Relaxed point defects in Ga8BiAs7 (F-43m)

Each is one defect in a periodic cell, named by the atoms that it adds and removes. Nearby atoms may have rearranged, and its site needn't be the most stable one. Unless it was free, the lattice is the bulk crystal's, which may come from another functional.

Zn in place of one Ga atom (As56Bi8Ga63Zn, charge -1), relaxed in r2SCAN:
128
Lattice="-11.5068 0 11.5068 0 11.5068 11.5068 -11.5068 11.5068 0" pbc="T T T"
As -2.879 2.877 0.001
As -8.632 8.631 0.003
As -2.876 0.006 2.87
As -11.499 8.631 2.87
Ga -4.317 4.318 4.314
Ga -7.189 7.188 4.315
Ga -10.073 10.077 4.318
Ga -12.937 12.94 4.317
As -5.754 5.752 5.75
As -8.629 8.629 5.754
As -11.502 11.51 5.751
As -14.383 14.382 5.754
As -8.631 14.383 5.755
Ga -7.189 4.318 7.187
Ga -4.32 7.187 7.185
Ga -12.955 10.058 7.151
Ga -10.073 12.941 7.179
Ga -10.006 7.264 7.26
Ga -7.265 10 7.262
Ga -15.75 13.008 7.261
Ga -13.014 15.749 7.262
As -8.634 0.006 8.628
As -11.502 2.876 8.625
As -8.631 5.756 8.626
As -11.517 8.627 8.625
As -5.754 8.63 8.629
As -14.386 11.494 8.624
As -8.632 11.507 8.631
As -17.257 14.382 8.628
As -11.506 14.38 8.629
As -14.382 17.258 8.629
Ga -7.267 7.265 9.996
Ga -10.002 9.99 9.988
Ga -13.026 13.012 9.985
Ga -15.751 15.749 9.998
Ga -10.075 4.322 10.073
Ga -12.957 7.155 10.052
Ga -15.858 10.058 10.055
Ga -4.319 10.077 10.075
Ga -18.693 12.94 10.075
Ga -7.18 12.948 10.065
Ga -10.065 15.833 10.064
Ga -12.937 18.694 10.075
As -8.629 2.878 11.506
As -11.504 5.757 11.505
Bi -5.752 5.755 11.51
As -14.385 8.627 11.493
As -8.632 8.632 11.506
As -17.258 11.51 11.509
Bi -11.509 11.505 11.502
As -5.755 11.509 11.509
As -14.381 14.381 11.505
As -8.629 14.383 11.505
As -11.503 17.258 11.508
As -14.382 20.137 11.508
Ga -12.937 4.322 12.935
Ga -10.073 7.18 12.938
Ga -18.693 10.077 12.938
Ga -7.18 10.066 12.946
Ga -15.83 12.941 12.939
Ga -4.313 12.943 12.938
Ga -12.946 15.832 12.945
Ga -10.071 18.7 12.939
Ga -15.751 7.263 13.003
Ga -13.023 9.989 13.009
Ga -21.502 13.019 13.016
Ga -9.996 13.017 13.015
Ga -18.773 15.748 13.022
Ga -7.256 15.756 13.009
Ga -15.746 18.774 13.027
Ga -13.014 21.507 13.019
As -11.505 2.878 14.382
As -14.385 5.756 14.378
As -8.631 5.756 14.381
As -17.257 8.628 14.381
As -11.505 8.632 14.379
As -20.135 11.509 14.383
As -14.38 11.506 14.38
As -8.629 11.507 14.382
As -17.256 14.381 14.379
As -11.505 14.383 14.382
As -5.755 14.381 14.38
As -14.382 17.262 14.393
As -8.631 17.256 14.38
As -17.254 20.137 14.395
Ga -13.016 7.265 15.744
Ga -15.75 10 15.747
Ga -18.774 13.026 15.745
Ga -21.498 15.749 15.746
Ga -10.064 10.066 15.831
Ga -12.945 12.947 15.83
Ga -7.258 13.012 15.754
Ga -15.853 15.841 15.84
Ga -10.001 15.756 15.755
Ga -18.676 18.666 15.842
Ga -13.027 18.804 15.75
Ga -15.717 21.496 15.755
Bi -11.502 5.756 17.26
As -14.383 8.63 17.257
Bi -17.259 11.512 17.26
As -11.503 11.508 17.256
As -14.38 14.394 17.261
As -8.631 14.381 17.256
As -17.244 17.27 17.273
Bi -11.525 17.262 17.254
As -20.122 20.137 17.264
As -14.391 20.125 17.259
Bi -17.259 22.995 17.258
Ga -12.937 10.077 18.692
Ga -10.073 12.941 18.697
Ga -18.677 15.843 18.665
Zn -15.822 18.697 18.689
Ga -15.747 13.03 18.772
Ga -13.024 15.759 18.796
Ga -21.49 18.774 18.772
Ga -18.761 21.496 18.802
As -14.384 11.509 20.134
As -17.256 14.395 20.137
As -20.124 17.263 20.136
As -14.396 17.264 20.117
As -23.011 20.136 20.136
As -17.254 20.124 20.123
Ga -13.018 13.026 21.5
Ga -15.716 15.762 21.489
Ga -18.764 18.806 21.489
Ga -21.5 21.507 21.503
Bi -11.509 11.509 23.008
Bi -17.262 17.26 22.99

One interstitial H atom (As28Bi4Ga32H, charge +1), loosely relaxed in r2SCAN:
65
Lattice="0 11.5068 0 -11.5068 0 0 0 0 11.5068" pbc="T T T"
Bi -0.011 0.028 0.04
Ga -1.555 4.341 1.339
Ga -4.347 1.418 1.418
Ga -10.105 7.205 1.417
Ga -7.21 10.078 1.425
Ga -9.954 1.531 1.529
Ga -7.236 4.216 1.486
Ga -4.255 7.28 1.506
Ga -1.533 9.979 1.499
As -0.258 2.738 2.749
As -8.573 5.796 2.809
As -8.634 0.003 2.895
As -5.751 2.868 2.872
As -2.906 5.751 2.867
As -5.768 8.642 2.863
As -0.008 8.635 2.868
As -2.938 11.455 2.857
H -11.245 3.745 3.745
Ga -7.235 1.495 4.235
Ga -1.515 7.261 4.199
Ga -1.561 1.337 4.347
Ga -4.337 4.318 4.317
Ga -7.169 7.215 4.316
Ga -4.266 9.963 4.253
Ga -10.091 10.075 4.319
Ga -9.671 4.546 4.523
As -5.767 5.75 5.748
As -8.654 8.623 5.743
As -2.878 8.602 5.739
As -0.027 11.499 5.746
As -8.584 2.834 5.796
As -2.919 2.855 5.754
Bi -0.057 5.793 5.819
Bi -5.758 11.485 5.773
Ga -10.111 1.422 7.194
Ga -7.17 4.324 7.213
Ga -4.333 7.183 7.178
Ga -1.453 10.059 7.177
Ga -4.26 1.495 7.29
Ga -1.537 4.183 7.27
Ga -9.999 7.304 7.306
Ga -7.293 9.979 7.262
As -5.775 2.867 8.636
As -0.013 2.862 8.639
As -2.881 5.745 8.603
As -8.643 5.753 8.633
As -5.771 8.623 8.623
As -8.652 11.501 8.622
As -2.882 11.489 8.632
As -0.023 8.653 8.652
Ga -1.529 1.499 9.995
Ga -4.269 4.253 9.957
Ga -7.284 7.27 9.995
Ga -10.017 10.022 10.013
Ga -7.212 1.424 10.067
Ga -10.091 4.325 10.07
Ga -1.45 7.178 10.06
Ga -4.339 10.065 10.065
As -8.64 2.888 11.5
As -2.943 2.861 11.455
As -0.022 5.747 11.503
Bi -5.754 5.766 11.494
As -8.652 8.636 11.5
As -2.89 8.623 11.49
As -5.78 11.498 11.494

One interstitial H atom (As28Bi4Ga32H, charge -1), loosely relaxed in r2SCAN:
65
Lattice="0 11.5068 0 -11.5068 0 0 0 0 11.5068" pbc="T T T"
As -8.627 2.892 0.007
Bi -5.785 5.751 0.007
As -2.859 8.631 0.007
As -8.613 8.65 0.007
Bi -0.01 11.483 0.013
Ga -4.315 1.436 1.43
Ga -1.422 4.33 1.422
Ga -10.056 7.202 1.423
Ga -7.172 10.087 1.431
Ga -9.999 1.515 1.497
Ga -7.254 4.209 1.54
Ga -4.24 7.259 1.496
Ga -1.544 10.002 1.543
As -8.609 0.025 2.864
As -2.91 0.004 2.91
As -5.748 2.843 2.908
As -11.502 2.885 2.872
As -8.626 5.743 2.859
As -2.868 5.756 2.871
As -5.727 8.65 2.863
As -0.008 8.631 2.858
Ga -10.001 4.261 4.245
Ga -1.494 7.259 4.243
Ga -7.206 1.443 4.31
Ga -1.43 1.435 4.315
Ga -4.316 4.321 4.315
Ga -7.175 7.186 4.265
Ga -10.074 10.084 4.264
Ga -4.311 10.054 4.311
As -8.665 8.595 5.639
As -11.485 0.01 5.742
As -2.909 2.842 5.746
As -8.61 2.889 5.727
As -5.742 5.773 5.742
As -2.863 8.65 5.727
Bi -0.002 5.752 5.79
Bi -5.953 11.307 5.957
Ga -4.308 1.444 7.209
Ga -10.073 1.486 7.175
Ga -7.171 4.319 7.172
Ga -4.265 7.185 7.174
Ga -1.431 10.087 7.172
Ga -1.542 4.209 7.252
Ga -9.955 7.306 7.278
Ga -7.578 9.679 7.576
H -8.526 8.723 8.519
As -2.862 0.025 8.611
As -5.727 2.889 8.612
As -0.008 2.893 8.626
As -8.609 5.741 8.613
As -2.859 5.743 8.626
As -0.009 8.653 8.617
As -8.663 0.109 8.663
As -5.639 8.597 8.663
Ga -1.495 1.514 10
Ga -4.243 4.261 10.002
Ga -7.268 7.302 9.958
Ga -9.967 10.002 9.969
Ga -7.175 1.485 10.073
Ga -10.057 4.329 10.057
Ga -1.423 7.201 10.056
Ga -4.265 10.085 10.074
As -5.742 0.01 11.486
As -2.87 2.885 11.503
As -11.492 5.767 11.492
